Relaxed crystal structures

K2Cd(N3)4 (C2/m), relaxed in r2SCAN:
{"group": "C2/m", "cell": {"a": 14.347, "b": 3.804, "c": 8.783, "beta": 93.09}, "sites": [["K", "4i", 0.3459, 0, 0.3261], ["Cd", "2a", 0, 0, 0], ["N", "4i", 0.0018, 0, 0.7348], ["N", "4i", 0.0677, 0, 0.3448], ["N", "4i", 0.1346, 0, 0.426], ["N", "4i", 0.2544, 0, 0.8509], ["N", "4i", 0.3257, 0, 0.9181], ["N", "4i", 0.3986, 0, 0.9903]]}

K2Cd(N3)4 (I-4), relaxed in r2SCAN:
{"group": "I-4", "cell": {"a": 8.379, "c": 7.37}, "sites": [["Cd", "2a", 0, 0, 0], ["K", "4f", 0, 0.5, 0.0008], ["N", "8g", 0.2095, 0.0825, 0.1717], ["N", "8g", 0.2127, 0.2207, 0.2097], ["N", "8g", 0.2189, 0.3545, 0.2487]]}

K2Cd(N3)4 (I-4), relaxed in r2SCAN:
{"group": "I-4", "cell": {"a": 8.639, "c": 7.111}, "sites": [["Cd", "2a", 0, 0, 0], ["K", "2b", 0, 0, 0.5], ["K", "2c", 0, 0.5, 0.25], ["N", "8g", 0.0999, 0.1886, 0.1736], ["N", "8g", 0.2372, 0.207, 0.1614], ["N", "8g", 0.3688, 0.2285, 0.1537]]}

K2Cd(N3)4 (P2), relaxed in r2SCAN:
{"group": "P2", "cell": {"a": 7.69, "b": 3.77, "c": 10.003, "beta": 101.07}, "sites": [["Cd", "1a", 0, 0, 0], ["K", "1d", 0.5, 0.0099, 0.5], ["K", "1b", 0, 0.6964, 0.5], ["N", "2e", 0.8846, -0.0669, 0.1897], ["N", "2e", 0.8175, 0.0905, 0.2673], ["N", "2e", 0.7543, 0.2279, 0.3518], ["N", "2e", 0.1756, 0.4884, 0.1011], ["N", "2e", 0.2212, 0.4989, 0.2208], ["N", "2e", 0.2661, 0.5121, 0.3388]]}

K2Cd(N3)4 (C222), relaxed in r2SCAN:
{"group": "C222", "cell": {"a": 21.122, "b": 5.032, "c": 5.035}, "sites": [["Cd", "2a", 0, 0, 0], ["K", "4k", 0.25, 0.25, 0.7499], ["N", "8l", 0.0663, 0.2386, 0.2384], ["N", "8l", 0.1218, 0.242, 0.2418], ["N", "8l", 0.1772, 0.2537, 0.2535]]}

BaCd(N3)4 (I-42m), relaxed in r2SCAN:
{"group": "I-42m", "cell": {"a": 9.296, "c": 7.75}, "sites": [["Ba", "2a", 0, 0, 0], ["Cd", "2b", 0, 0, 0.5], ["N", "8i", 0.1234, 0.1234, 0.3072], ["N", "8i", 0.2032, 0.2032, 0.877], ["N", "8i", 0.2112, 0.2112, 0.3452]]}

K2Cd(N3)4 (I-42m), relaxed in r2SCAN:
{"group": "I-42m", "cell": {"a": 8.979, "c": 11.153}, "sites": [["K", "4e", 0, 0, 0.3318], ["Cd", "2a", 0, 0, 0], ["N", "8i", 0.1316, 0.1316, 0.1288], ["N", "8i", 0.1929, 0.1929, 0.5624], ["N", "8i", 0.2204, 0.2204, 0.0934]]}

K2Cd(N3)4 (C2), relaxed in r2SCAN:
{"group": "C2", "cell": {"a": 8.78, "b": 6.294, "c": 8.871, "beta": 93.74}, "sites": [["Cd", "2a", 0, 0, 0], ["K", "4c", 0.718, 0.0474, 0.2891], ["N", "4c", 0.0247, 0.1687, 0.2308], ["N", "4c", 0.0995, 0.068, 0.3224], ["N", "4c", 0.1728, 0.9728, 0.4123], ["N", "4c", 0.7281, 0.9517, 0.9573], ["N", "4c", 0.6463, 1.0765, 0.8963], ["N", "4c", 0.5634, 0.2004, 0.8358]]}

K2Cd(N3)4 (C2), relaxed in r2SCAN:
{"group": "C2", "cell": {"a": 8.386, "b": 10.291, "c": 7.455, "beta": 118.54}, "sites": [["Cd", "2a", 0, 0, 0], ["K", "2b", 0, 0.0861, 0.5], ["K", "2b", 0, 0.6813, 0.5], ["N", "4c", 0.1616, 0.1612, -0.0799], ["N", "4c", 0.2628, 0.244, 0.0153], ["N", "4c", 0.366, 0.3261, 0.1118], ["N", "4c", 0.77, 0.9956, 0.6722], ["N", "4c", 0.737, 0.8928, 0.5886], ["N", "4c", 0.7042, 0.7948, 0.5024]]}

K2Cd(N3)4 (P-4), relaxed in r2SCAN:
{"group": "P-4", "cell": {"a": 7.258, "c": 5.769}, "sites": [["Cd", "1a", 0, 0, 0], ["K", "2g", 0, 0.5, 0.0957], ["N", "4h", 0.2184, 0.1668, 0.176], ["N", "4h", 0.2384, 0.1658, 0.3817], ["N", "4h", 0.2622, 0.1704, 0.5794]]}

K2Cd(N3)4 (I-4), relaxed in r2SCAN:
{"group": "I-4", "cell": {"a": 7.084, "c": 10.766}, "sites": [["Cd", "2a", 0, 0, 0], ["K", "4f", 0, 0.5, 0.0053], ["N", "8g", 0.1932, 0.1761, 0.1131], ["N", "8g", 0.1918, 0.2072, 0.2219], ["N", "8g", 0.1977, 0.2432, 0.3266]]}

MgCd(N3)4 (I-4), relaxed in r2SCAN:
{"group": "I-4", "cell": {"a": 10.251, "c": 12.879}, "sites": [["Cd", "2a", 0, 0, 0], ["Mg", "2d", 0, 0.5, 0.75], ["N", "8g", 0.1455, 0.107, 0.091], ["N", "8g", 0.2457, 0.0749, 0.1262], ["N", "8g", 0.3462, 0.0486, 0.1618]]}
